Relaxed structures from a DFT study of gaseous SnF2(NH2)2; name: diamidodifluorotin

They can include metastable forms and fragments. An ion may have rearranged or come apart. Learned potentials proposed many of the starting structures.

The neutral form of SnF2(NH2)2 (2 F, 4 H, 2 N and 1 Sn atoms, singlet), relaxed in ωB97X-D3(BJ):
9
pbc="F F F"
Sn 0.008 0.453 -0.075
F 0.545 1.386 -1.657
F -0.489 1.864 1.119
N 1.461 -0.509 0.868
H 2.11 0.097 1.352
H 1.977 -1.17 0.302
N -1.483 -0.711 -0.666
H -2.017 -1.136 0.08
H -2.113 -0.274 -1.325

The cation of SnF2(NH2)2 (2 F, 4 H, 2 N and 1 Sn atoms, charge +1, doublet), relaxed in ωB97X-D3(BJ):
9
pbc="F F F"
Sn 0.301 0.634 -0.045
F 0.752 1.108 -1.801
F -0.645 1.981 0.847
N 1.355 -0.642 0.978
H 1.508 -0.399 1.95
H 2.218 -0.95 0.544
N -1.507 -0.411 -0.7
H -1.857 -0.345 -1.661
H -2.125 -0.977 -0.111

The anion of SnF2(NH2)2 (2 F, 4 H, 2 N and 1 Sn atoms, charge -1, doublet), relaxed in ωB97X-D3(BJ):
9
pbc="F F F"
Sn 0.233 -0.6 -0.165
F -1.204 -0.856 -1.631
F 1.733 -0.507 1.256
N 0.86 1.164 -1.016
H 0.687 1.149 -2.015
H 1.854 1.291 -0.864
N -1.207 -0.27 1.264
H -0.894 -0.624 2.161
H -2.065 -0.747 1.011
